Relaxed structures: Immm Li2PdO2(001) on R-3m Bi2GeTe4(0001)

6 cells of Li2PdO2(001) on 4 of Bi2GeTe4(0001), with [010] along [10-10]; the film is strained by +0.5% and −3.4% in the plane and +1.7% along its normal. The learned potential PET-MAD placed the film on the substrate, for up to three pairs of terminations. DFT then relaxed up to 6 Å on each side of the interface, with the rest of the substrate held and the rest of the film rigid, and the same atoms of each slab alone.

The interface (16 Bi, 8 Ge, 60 Li, 60 O, 30 Pd and 32 Te atoms), relaxed in r2SCAN+rVV10:
206
Lattice="0 7.5043 0 -8.6652 0 0 0 0 64" pbc="T T F"
Te -6.496 1.252 7.199
Te -2.163 1.252 7.199
Te -8.662 5.005 7.199
Te -4.33 5.005 7.199
Bi -8.66 0.002 8.941
Bi -4.327 0.002 8.941
Bi -6.493 3.754 8.941
Bi -2.161 3.754 8.941
Te -8.663 2.503 11.049
Te -4.331 2.503 11.049
Te -6.497 6.255 11.049
Te -2.164 6.255 11.049
Ge -6.499 1.251 12.686
Ge -2.166 1.251 12.686
Ge -4.333 5.003 12.686
Ge 0 5.003 12.686
Te -4.333 0 14.333
Te 0 0 14.333
Te -6.499 3.752 14.333
Te -2.166 3.752 14.333
Bi -4.333 2.501 16.426
Bi 0 2.501 16.426
Bi -6.499 6.254 16.426
Bi -2.166 6.254 16.426
Te -6.499 1.251 18.172
Te -2.166 1.251 18.172
Te -4.333 5.003 18.172
Te 0 5.003 18.172
Te -4.333 0 21.293
Te 0 0 21.293
Te -6.499 3.752 21.293
Te -2.166 3.752 21.293
Bi -4.333 2.501 23.039
Bi 0 2.501 23.039
Bi -6.499 6.254 23.039
Bi -2.166 6.254 23.039
Te -6.499 1.251 25.132
Te -2.166 1.251 25.132
Te -4.333 5.003 25.132
Te 0 5.003 25.132
Ge -4.333 0 26.779
Ge 0 0 26.779
Ge -6.499 3.752 26.779
Ge -2.166 3.752 26.779
Te -4.324 2.501 28.44
Te -0.008 2.497 28.44
Te -6.495 6.246 28.439
Te -2.169 6.257 28.44
Bi -6.5 1.299 30.513
Bi -2.164 1.295 30.539
Bi -8.662 5.05 30.519
Bi -4.335 5.049 30.53
Te -8.644 0.017 32.259
Te -4.352 0.019 32.269
Te -6.506 3.767 32.252
Te -2.157 3.773 32.274
Li -6.324 0.03 34.96
Li -3.447 3.787 35.04
Li -0.547 3.795 34.992
Li -3.426 0.035 35.099
Li -0.553 0.042 35.14
O -6.32 1.893 35.231
O -3.433 1.913 35.231
O -0.543 1.926 35.23
Li -6.326 3.782 35.164
O -6.321 5.669 35.23
O -3.431 5.659 35.232
O -0.544 5.661 35.232
Pd -7.764 1.914 36.626
Pd -4.876 1.906 36.627
Pd -1.988 1.931 36.626
Pd -7.765 5.673 36.626
Pd -4.876 5.675 36.626
Pd -1.988 5.659 36.627
O -6.32 1.917 38.067
O -3.431 1.923 38.066
O -0.543 1.927 38.066
O -6.32 5.674 38.066
O -3.432 5.673 38.067
O -0.543 5.676 38.067
Li -6.32 0.044 38.524
Li -3.43 0.046 38.527
Li -0.544 0.048 38.528
Li -6.319 3.796 38.529
Li -3.433 3.798 38.526
Li -0.541 3.801 38.525
Li -7.764 1.922 39.433
Li -4.875 1.921 39.433
Li -1.987 1.924 39.432
Li -7.764 5.675 39.433
Li -4.875 5.674 39.433
Li -1.987 5.675 39.433
O -7.764 0.046 39.888
O -4.875 0.045 39.888
O -1.987 0.047 39.888
O -7.764 3.798 39.888
O -4.876 3.797 39.888
O -1.987 3.799 39.888
Pd -6.32 0.046 41.309
Pd -3.431 0.046 41.309
Pd -0.543 0.046 41.309
Pd -6.32 3.798 41.309
Pd -3.431 3.798 41.309
Pd -0.543 3.798 41.309
O -7.764 0.046 42.731
O -4.875 0.046 42.731
O -1.987 0.046 42.731
O -7.764 3.798 42.731
O -4.875 3.798 42.731
O -1.987 3.798 42.731
Li -7.764 1.922 43.171
Li -4.875 1.922 43.171
Li -1.987 1.922 43.171
Li -7.764 5.674 43.171
Li -4.875 5.674 43.171
Li -1.987 5.674 43.171
Li -6.32 0.046 44.103
Li -3.431 0.046 44.103
Li -0.543 0.046 44.103
Li -6.32 3.798 44.103
Li -3.431 3.798 44.103
Li -0.543 3.798 44.103
O -6.32 1.922 44.544
O -3.431 1.922 44.544
O -0.543 1.922 44.544
O -6.32 5.675 44.544
O -3.431 5.675 44.544
O -0.543 5.675 44.544
Pd -7.764 1.922 45.966
Pd -4.875 1.922 45.966
Pd -1.987 1.922 45.966
Pd -7.764 5.674 45.966
Pd -4.875 5.674 45.966
Pd -1.987 5.674 45.966
O -6.32 1.922 47.389
O -3.431 1.922 47.389
O -0.543 1.922 47.389
O -6.32 5.674 47.389
O -3.431 5.674 47.389
O -0.543 5.674 47.389
Li -6.32 0.046 47.828
Li -3.431 0.046 47.828
Li -0.543 0.046 47.828
Li -6.32 3.798 47.828
Li -3.431 3.798 47.828
Li -0.543 3.798 47.828
Li -7.764 1.922 48.76
Li -4.875 1.922 48.76
Li -1.987 1.922 48.76
Li -7.764 5.674 48.76
Li -4.875 5.674 48.76
Li -1.987 5.674 48.76
O -7.764 0.046 49.201
O -4.875 0.046 49.201
O -1.987 0.046 49.201
O -7.764 3.798 49.201
O -4.875 3.798 49.201
O -1.987 3.798 49.201
Pd -6.32 0.046 50.623
Pd -3.431 0.046 50.623
Pd -0.543 0.046 50.623
Pd -6.32 3.798 50.623
Pd -3.431 3.798 50.623
Pd -0.543 3.798 50.623
O -7.764 0.043 52.041
O -4.875 0.043 52.041
O -1.987 0.043 52.041
O -7.764 3.795 52.041
O -4.875 3.795 52.041
O -1.987 3.795 52.041
Li -7.761 1.919 52.489
Li -4.872 1.919 52.489
Li -1.984 1.919 52.489
Li -7.761 5.671 52.489
Li -4.872 5.671 52.489
Li -1.984 5.671 52.489
Li -6.319 0.043 53.388
Li -3.431 0.043 53.388
Li -0.542 0.043 53.388
Li -6.319 3.795 53.388
Li -3.431 3.795 53.388
Li -0.542 3.795 53.388
O -6.32 1.919 53.85
O -3.431 1.919 53.85
O -0.543 1.919 53.85
O -6.32 5.671 53.85
O -3.431 5.671 53.85
O -0.543 5.671 53.85
Pd -7.763 1.917 55.289
Pd -4.875 1.917 55.289
Pd -1.986 1.917 55.289
Pd -7.763 5.669 55.289
Pd -4.875 5.669 55.289
Pd -1.986 5.669 55.289
O -6.32 1.913 56.679
O -3.432 1.913 56.679
O -0.543 1.913 56.679
O -6.32 5.665 56.679
O -3.432 5.665 56.679
O -0.543 5.665 56.679
Li -6.327 0.039 56.797
Li -3.438 0.039 56.797
Li -0.55 0.039 56.797
Li -6.327 3.791 56.797
Li -3.438 3.791 56.797
Li -0.55 3.791 56.797

The strained slab of Immm Li2PdO2(001) alone (60 Li, 60 O and 30 Pd atoms), relaxed in r2SCAN+rVV10:
150
Lattice="0 7.5043 0 -8.6652 0 0 0 0 35.84" pbc="T T F"
Li -3.436 0.048 7.05
Li -6.316 3.803 7.05
Li -3.428 3.8 7.05
Li -0.547 0.046 7.05
Li -6.324 0.051 7.05
Li -0.539 3.798 7.05
O -6.317 1.927 7.191
O -3.429 1.924 7.191
O -0.54 1.922 7.191
O -6.317 5.679 7.191
O -3.429 5.676 7.191
O -0.54 5.674 7.191
Pd -7.761 1.927 8.591
Pd -4.873 1.927 8.591
Pd -1.985 1.925 8.591
Pd -7.761 5.679 8.591
Pd -4.873 5.679 8.591
Pd -1.985 5.678 8.591
O -6.317 1.93 10.029
O -3.429 1.929 10.029
O -0.541 1.928 10.029
O -6.317 5.683 10.029
O -3.429 5.681 10.03
O -0.541 5.68 10.029
Li -6.316 0.054 10.49
Li -3.428 0.053 10.49
Li -0.539 0.052 10.49
Li -6.316 3.806 10.49
Li -3.428 3.805 10.49
Li -0.54 3.804 10.49
Li -7.761 1.93 11.392
Li -4.872 1.93 11.393
Li -1.984 1.929 11.392
Li -7.761 5.682 11.393
Li -4.873 5.682 11.393
Li -1.984 5.681 11.393
O -7.761 0.054 11.845
O -4.873 0.054 11.845
O -1.984 0.053 11.845
O -7.761 3.806 11.845
O -4.873 3.806 11.845
O -1.985 3.805 11.845
Pd -6.317 0.055 13.265
Pd -3.429 0.055 13.265
Pd -0.54 0.055 13.265
Pd -6.317 3.807 13.265
Pd -3.429 3.807 13.265
Pd -0.54 3.807 13.265
O -7.761 0.055 14.688
O -4.873 0.055 14.688
O -1.985 0.055 14.688
O -7.761 3.807 14.688
O -4.873 3.807 14.688
O -1.985 3.807 14.688
Li -7.761 1.931 15.128
Li -4.873 1.931 15.128
Li -1.985 1.931 15.128
Li -7.761 5.683 15.128
Li -4.873 5.683 15.128
Li -1.985 5.683 15.128
Li -6.317 0.055 16.06
Li -3.429 0.055 16.06
Li -0.54 0.055 16.06
Li -6.317 3.807 16.06
Li -3.429 3.807 16.06
Li -0.54 3.807 16.06
O -6.317 1.931 16.5
O -3.429 1.931 16.5
O -0.54 1.931 16.5
O -6.317 5.684 16.5
O -3.429 5.684 16.5
O -0.54 5.684 16.5
Pd -7.761 1.931 17.922
Pd -4.873 1.931 17.922
Pd -1.985 1.931 17.922
Pd -7.761 5.683 17.922
Pd -4.873 5.683 17.922
Pd -1.985 5.683 17.922
O -6.317 1.931 19.345
O -3.429 1.931 19.345
O -0.54 1.931 19.345
O -6.317 5.683 19.345
O -3.429 5.683 19.345
O -0.54 5.683 19.345
Li -6.317 0.055 19.785
Li -3.429 0.055 19.785
Li -0.54 0.055 19.785
Li -6.317 3.807 19.785
Li -3.429 3.807 19.785
Li -0.54 3.807 19.785
Li -7.761 1.931 20.717
Li -4.873 1.931 20.717
Li -1.985 1.931 20.717
Li -7.761 5.683 20.717
Li -4.873 5.683 20.717
Li -1.985 5.683 20.717
O -7.761 0.055 21.157
O -4.873 0.055 21.157
O -1.985 0.055 21.157
O -7.761 3.807 21.157
O -4.873 3.807 21.157
O -1.985 3.807 21.157
Pd -6.317 0.055 22.579
Pd -3.429 0.055 22.579
Pd -0.54 0.055 22.579
Pd -6.317 3.807 22.579
Pd -3.429 3.807 22.579
Pd -0.54 3.807 22.579
O -7.761 0.052 23.997
O -4.873 0.052 23.997
O -1.984 0.052 23.997
O -7.761 3.804 23.997
O -4.873 3.804 23.997
O -1.984 3.804 23.997
Li -7.758 1.928 24.446
Li -4.87 1.928 24.446
Li -1.982 1.928 24.446
Li -7.758 5.68 24.446
Li -4.87 5.68 24.446
Li -1.982 5.68 24.446
Li -6.317 0.052 25.345
Li -3.428 0.052 25.345
Li -0.54 0.052 25.345
Li -6.317 3.804 25.345
Li -3.428 3.804 25.345
Li -0.54 3.804 25.345
O -6.317 1.928 25.807
O -3.429 1.928 25.807
O -0.54 1.928 25.807
O -6.317 5.68 25.807
O -3.429 5.68 25.807
O -0.54 5.68 25.807
Pd -7.761 1.926 27.245
Pd -4.872 1.926 27.245
Pd -1.984 1.926 27.245
Pd -7.761 5.678 27.245
Pd -4.872 5.678 27.245
Pd -1.984 5.678 27.245
O -6.318 1.922 28.636
O -3.429 1.922 28.636
O -0.541 1.922 28.636
O -6.318 5.674 28.636
O -3.429 5.674 28.636
O -0.541 5.674 28.636
Li -6.324 0.048 28.754
Li -3.436 0.048 28.754
Li -0.547 0.048 28.754
Li -6.324 3.8 28.754
Li -3.436 3.8 28.754
Li -0.547 3.8 28.754
